Relaxed structures from a DFT study of H2S adsorbed on Ru(0001), with a quarter layer of O in hcp hollows (2×2)

They can include metastable forms and reference structures, such as a clean host or a free molecule. Learned potentials proposed many of the starting structures, and made any amorphous part.

A slab (H2O4Ru64S), relaxed in r2SCAN+rVV10 with the first 32 atoms held:
71
Lattice="10.788 0 0 -5.394 9.3427 0 0 0 24" pbc="T T F"
Ru 0 1.557 5
Ru 2.697 1.557 5
Ru 5.394 1.557 5
Ru 8.091 1.557 5
Ru -1.349 3.893 5
Ru 1.349 3.893 5
Ru 4.045 3.893 5
Ru 6.743 3.893 5
Ru -2.697 6.229 5
Ru 0 6.229 5
Ru 2.697 6.229 5
Ru 5.394 6.229 5
Ru -4.045 8.564 5
Ru -1.349 8.564 5
Ru 1.349 8.564 5
Ru 4.045 8.564 5
Ru 1.349 0.779 7.126
Ru 4.045 0.779 7.126
Ru 6.743 0.779 7.126
Ru 9.44 0.779 7.126
Ru 0 3.114 7.126
Ru 2.697 3.114 7.126
Ru 5.394 3.114 7.126
Ru 8.091 3.114 7.126
Ru -1.349 5.45 7.126
Ru 1.349 5.45 7.126
Ru 4.045 5.45 7.126
Ru 6.743 5.45 7.126
Ru -2.697 7.786 7.126
Ru 0 7.786 7.126
Ru 2.697 7.786 7.126
Ru 5.394 7.786 7.126
Ru 0.007 1.553 9.214
Ru 5.402 1.554 9.215
Ru -2.689 6.224 9.213
Ru 2.705 6.226 9.214
Ru 2.703 1.529 9.273
Ru 8.097 1.528 9.273
Ru -1.32 3.904 9.271
Ru 1.324 3.907 9.269
Ru 4.073 3.904 9.274
Ru 6.719 3.908 9.27
Ru 0.004 6.198 9.271
Ru 5.399 6.197 9.268
Ru -4.018 8.575 9.267
Ru -1.371 8.579 9.269
Ru 1.377 8.574 9.274
Ru 4.02 8.58 9.265
Ru 2.696 3.115 11.266
Ru 8.092 3.115 11.266
Ru 0 7.784 11.266
Ru 5.401 7.79 11.315
Ru 1.44 0.74 11.353
Ru 3.97 0.735 11.363
Ru 6.828 0.731 11.363
Ru 9.361 0.746 11.355
Ru 0 3.201 11.365
Ru 5.396 3.201 11.362
Ru -1.265 5.401 11.366
Ru 1.268 5.404 11.362
Ru 4.124 5.39 11.36
Ru 6.675 5.397 11.355
Ru -2.684 7.873 11.35
Ru 2.686 7.872 11.357
O 0.009 1.55 12.506
O 5.4 1.552 12.494
O -2.693 6.229 12.507
O 2.698 6.22 12.488
S 5.33 7.743 13.708
H -4.216 7.336 14.063
H -5.212 9.026 14.069

A slab (H2O4Ru64S), relaxed in r2SCAN+rVV10 with the first 32 atoms held:
71
Lattice="10.788 0 0 -5.394 9.3427 0 0 0 24" pbc="T T F"
Ru 0 1.557 5
Ru 2.697 1.557 5
Ru 5.394 1.557 5
Ru 8.091 1.557 5
Ru -1.349 3.893 5
Ru 1.349 3.893 5
Ru 4.045 3.893 5
Ru 6.743 3.893 5
Ru -2.697 6.229 5
Ru 0 6.229 5
Ru 2.697 6.229 5
Ru 5.394 6.229 5
Ru -4.045 8.564 5
Ru -1.349 8.564 5
Ru 1.349 8.564 5
Ru 4.045 8.564 5
Ru 1.349 0.779 7.126
Ru 4.045 0.779 7.126
Ru 6.743 0.779 7.126
Ru 9.44 0.779 7.126
Ru 0 3.114 7.126
Ru 2.697 3.114 7.126
Ru 5.394 3.114 7.126
Ru 8.091 3.114 7.126
Ru -1.349 5.45 7.126
Ru 1.349 5.45 7.126
Ru 4.045 5.45 7.126
Ru 6.743 5.45 7.126
Ru -2.697 7.786 7.126
Ru 0 7.786 7.126
Ru 2.697 7.786 7.126
Ru 5.394 7.786 7.126
Ru 0.008 1.554 9.214
Ru 5.401 1.553 9.213
Ru -2.689 6.226 9.215
Ru 2.703 6.225 9.214
Ru 2.702 1.526 9.269
Ru 8.095 1.527 9.271
Ru -1.32 3.903 9.274
Ru 1.323 3.908 9.265
Ru 4.073 3.903 9.267
Ru 6.72 3.908 9.269
Ru 0.006 6.2 9.273
Ru 5.4 6.201 9.273
Ru -4.018 8.575 9.275
Ru -1.372 8.579 9.27
Ru 1.377 8.575 9.271
Ru 4.021 8.578 9.269
Ru 2.704 3.118 11.316
Ru 8.091 3.113 11.266
Ru 5.407 3.202 11.35
Ru 0.001 7.786 11.266
Ru 5.393 7.786 11.266
Ru 1.427 0.718 11.36
Ru 3.978 0.725 11.355
Ru 6.826 0.73 11.366
Ru 9.359 0.733 11.362
Ru -0.012 3.201 11.357
Ru -1.264 5.402 11.362
Ru 1.27 5.417 11.355
Ru 4.136 5.412 11.353
Ru 6.666 5.406 11.363
Ru -2.695 7.872 11.362
Ru 2.696 7.872 11.365
O 0.001 1.55 12.488
O 5.398 1.558 12.505
O -2.691 6.224 12.494
O 2.706 6.221 12.507
S 2.628 3.075 13.707
H 3.867 2.668 14.072
H 2.877 4.357 14.067

A slab (H2O4Ru64S), relaxed in rev-vdW-DF2 with the first 32 atoms held:
71
Lattice="10.8452 0 0 -5.4226 9.3922 0 0 0 24.1272" pbc="T T F"
Ru 0 1.565 5.027
Ru 2.711 1.565 5.027
Ru 5.423 1.565 5.027
Ru 8.134 1.565 5.027
Ru -1.356 3.914 5.027
Ru 1.356 3.914 5.027
Ru 4.066 3.914 5.027
Ru 6.779 3.914 5.027
Ru -2.711 6.262 5.027
Ru 0 6.262 5.027
Ru 2.711 6.262 5.027
Ru 5.423 6.262 5.027
Ru -4.066 8.609 5.027
Ru -1.356 8.609 5.027
Ru 1.356 8.609 5.027
Ru 4.066 8.609 5.027
Ru 1.356 0.783 7.164
Ru 4.066 0.783 7.164
Ru 6.779 0.783 7.164
Ru 9.49 0.783 7.164
Ru 0 3.131 7.164
Ru 2.711 3.131 7.164
Ru 5.423 3.131 7.164
Ru 8.134 3.131 7.164
Ru -1.356 5.479 7.164
Ru 1.356 5.479 7.164
Ru 4.066 5.479 7.164
Ru 6.779 5.479 7.164
Ru -2.711 7.827 7.164
Ru 0 7.827 7.164
Ru 2.711 7.827 7.164
Ru 5.423 7.827 7.164
Ru 2.715 1.536 9.316
Ru 8.137 1.538 9.318
Ru 0.007 1.563 9.265
Ru 5.429 1.561 9.264
Ru -1.33 3.923 9.321
Ru 1.331 3.928 9.313
Ru 4.092 3.924 9.314
Ru 6.757 3.928 9.316
Ru 0.005 6.235 9.32
Ru 5.428 6.236 9.319
Ru -2.704 6.259 9.266
Ru 2.717 6.258 9.264
Ru -4.042 8.621 9.321
Ru -1.377 8.624 9.317
Ru 1.382 8.62 9.318
Ru 4.044 8.623 9.316
Ru 8.133 3.13 11.328
Ru 0.001 7.828 11.328
Ru 5.421 7.828 11.328
Ru 1.432 0.724 11.419
Ru 4.001 0.731 11.415
Ru 6.859 0.736 11.426
Ru 9.411 0.739 11.422
Ru 2.718 3.135 11.377
Ru -0.013 3.215 11.416
Ru 5.436 3.216 11.408
Ru -1.273 5.432 11.422
Ru 1.279 5.449 11.415
Ru 4.156 5.443 11.411
Ru 6.703 5.437 11.421
Ru -2.711 7.912 11.421
Ru 2.71 7.911 11.425
O 0.001 1.558 12.556
O 5.424 1.567 12.573
O -2.705 6.257 12.561
O 2.72 6.253 12.574
S 2.635 3.087 13.78
H 3.887 2.675 14.14
H 2.893 4.381 14.138

A slab (H2O4Ru64S), relaxed in vdW-DF2 with the first 32 atoms held:
71
Lattice="11.1785 0 0 -5.5893 9.6809 0 0 0 24.8688" pbc="T T F"
Ru 0 1.613 5.181
Ru 2.795 1.613 5.181
Ru 5.589 1.613 5.181
Ru 8.384 1.613 5.181
Ru -1.398 4.034 5.181
Ru 1.398 4.034 5.181
Ru 4.191 4.034 5.181
Ru 6.987 4.034 5.181
Ru -2.795 6.455 5.181
Ru 0 6.455 5.181
Ru 2.795 6.455 5.181
Ru 5.589 6.455 5.181
Ru -4.191 8.874 5.181
Ru -1.398 8.874 5.181
Ru 1.398 8.874 5.181
Ru 4.191 8.874 5.181
Ru 1.398 0.807 7.384
Ru 4.191 0.807 7.384
Ru 6.987 0.807 7.384
Ru 9.782 0.807 7.384
Ru 0 3.227 7.384
Ru 2.795 3.227 7.384
Ru 5.589 3.227 7.384
Ru 8.384 3.227 7.384
Ru -1.398 5.647 7.384
Ru 1.398 5.647 7.384
Ru 4.191 5.647 7.384
Ru 6.987 5.647 7.384
Ru -2.795 8.068 7.384
Ru 0 8.068 7.384
Ru 2.795 8.068 7.384
Ru 5.589 8.068 7.384
Ru 0.006 1.611 9.541
Ru 5.595 1.61 9.541
Ru -2.788 6.452 9.541
Ru 2.8 6.452 9.541
Ru 2.798 1.584 9.611
Ru 8.387 1.579 9.608
Ru -1.366 4.047 9.609
Ru 1.371 4.049 9.607
Ru 4.218 4.045 9.609
Ru 6.96 4.051 9.603
Ru 0.005 6.422 9.608
Ru 5.595 6.423 9.607
Ru -4.162 8.889 9.609
Ru -1.425 8.892 9.604
Ru 1.429 8.888 9.608
Ru 4.163 8.891 9.604
Ru 2.801 3.231 11.734
Ru 8.383 3.226 11.667
Ru 0 8.069 11.667
Ru 5.588 8.069 11.667
Ru 1.487 0.736 11.771
Ru 4.112 0.744 11.767
Ru 7.083 0.751 11.783
Ru 9.688 0.755 11.778
Ru -0.016 3.329 11.769
Ru 5.606 3.33 11.761
Ru -1.301 5.593 11.777
Ru 1.304 5.611 11.767
Ru 4.298 5.606 11.764
Ru 6.9 5.599 11.775
Ru -2.794 8.167 11.776
Ru 2.792 8.169 11.782
O 0.004 1.607 12.896
O 5.59 1.617 12.913
O -2.788 6.449 12.905
O 2.805 6.443 12.915
S 2.726 3.188 14.279
H 3.975 2.77 14.609
H 2.999 4.476 14.606

A slab (H2O4Ru64S), relaxed in RPBE with the first 32 atoms held:
71
Lattice="10.939 0 0 -5.4695 9.4735 0 0 0 24.336" pbc="T T F"
Ru 0 1.579 5.07
Ru 2.735 1.579 5.07
Ru 5.47 1.579 5.07
Ru 8.204 1.579 5.07
Ru -1.368 3.947 5.07
Ru 1.368 3.947 5.07
Ru 4.102 3.947 5.07
Ru 6.837 3.947 5.07
Ru -2.735 6.316 5.07
Ru 0 6.316 5.07
Ru 2.735 6.316 5.07
Ru 5.469 6.316 5.07
Ru -4.102 8.684 5.07
Ru -1.368 8.684 5.07
Ru 1.368 8.684 5.07
Ru 4.102 8.684 5.07
Ru 1.368 0.79 7.226
Ru 4.102 0.79 7.226
Ru 6.837 0.79 7.226
Ru 9.572 0.79 7.226
Ru 0 3.158 7.226
Ru 2.735 3.158 7.226
Ru 5.469 3.158 7.226
Ru 8.204 3.158 7.226
Ru -1.368 5.526 7.226
Ru 1.368 5.526 7.226
Ru 4.102 5.526 7.226
Ru 6.837 5.526 7.226
Ru -2.735 7.895 7.226
Ru 0 7.895 7.226
Ru 2.735 7.895 7.226
Ru 5.47 7.895 7.226
Ru 0.008 1.577 9.34
Ru 5.476 1.575 9.339
Ru -2.728 6.313 9.341
Ru 2.741 6.312 9.34
Ru 8.208 1.548 9.399
Ru 2.739 1.55 9.404
Ru -1.338 3.958 9.403
Ru 1.344 3.961 9.401
Ru 4.127 3.957 9.403
Ru 6.813 3.962 9.398
Ru 0.006 6.286 9.402
Ru 5.475 6.287 9.402
Ru -4.074 8.697 9.403
Ru -1.392 8.7 9.399
Ru 1.396 8.696 9.399
Ru 4.077 8.698 9.396
Ru 8.204 3.157 11.418
Ru 0 7.895 11.418
Ru 5.469 7.895 11.418
Ru 1.443 0.729 11.517
Ru 4.035 0.735 11.512
Ru 6.921 0.741 11.52
Ru 9.49 0.744 11.515
Ru -0.014 3.244 11.514
Ru 2.741 3.162 11.492
Ru 5.483 3.245 11.507
Ru -1.284 5.479 11.518
Ru 1.289 5.496 11.512
Ru 4.192 5.49 11.51
Ru 6.761 5.483 11.518
Ru -2.734 7.98 11.518
Ru 2.734 7.983 11.518
O -0.006 1.568 12.661
O 5.479 1.575 12.677
O -2.729 6.311 12.67
O 2.743 6.317 12.678
S 2.643 3.104 13.939
H 3.881 2.689 14.327
H 2.9 4.385 14.325
